Relaxed structures from a DFT study of a free-standing (112) film of 4 cation layers cut from tetragonal (P42/nmc) HfO2; indexed on a 3.6 × 3.6 × 5.2 Å cell, bare

They can include metastable forms, forms that only their symmetry keeps from distorting, and reference structures, such as a clean host or a free molecule. Many lattices were held, and may come from another functional. Learned potentials proposed many of the starting structures, and made any amorphous part.

A film (8 Hf and 16 O atoms), relaxed in r2SCAN+rVV10:
24
Lattice="5.0421 0 0 0 7.2123 0 0 0 19.6" pbc="T T F"
O 1.734 2.188 7.032
O 4.108 2.19 6.977
O 1.734 5.795 7.032
O 4.108 5.796 6.977
Hf 2.986 0.386 7.36
Hf 2.986 3.992 7.36
Hf 0.414 2.189 8.52
Hf 0.414 5.795 8.52
O 4.371 0.386 8.784
O 4.371 3.992 8.785
O 1.765 0.386 8.943
O 1.765 3.992 8.943
O 0.757 2.189 10.657
O 0.757 5.795 10.657
O 3.193 2.189 10.815
O 3.193 5.795 10.816
Hf 2.108 0.386 11.08
Hf 2.108 3.992 11.08
Hf 4.578 2.189 12.24
Hf 4.578 5.795 12.24
O 0.788 0.386 12.568
O 3.457 0.385 12.623
O 0.788 3.992 12.568
O 3.457 3.991 12.623
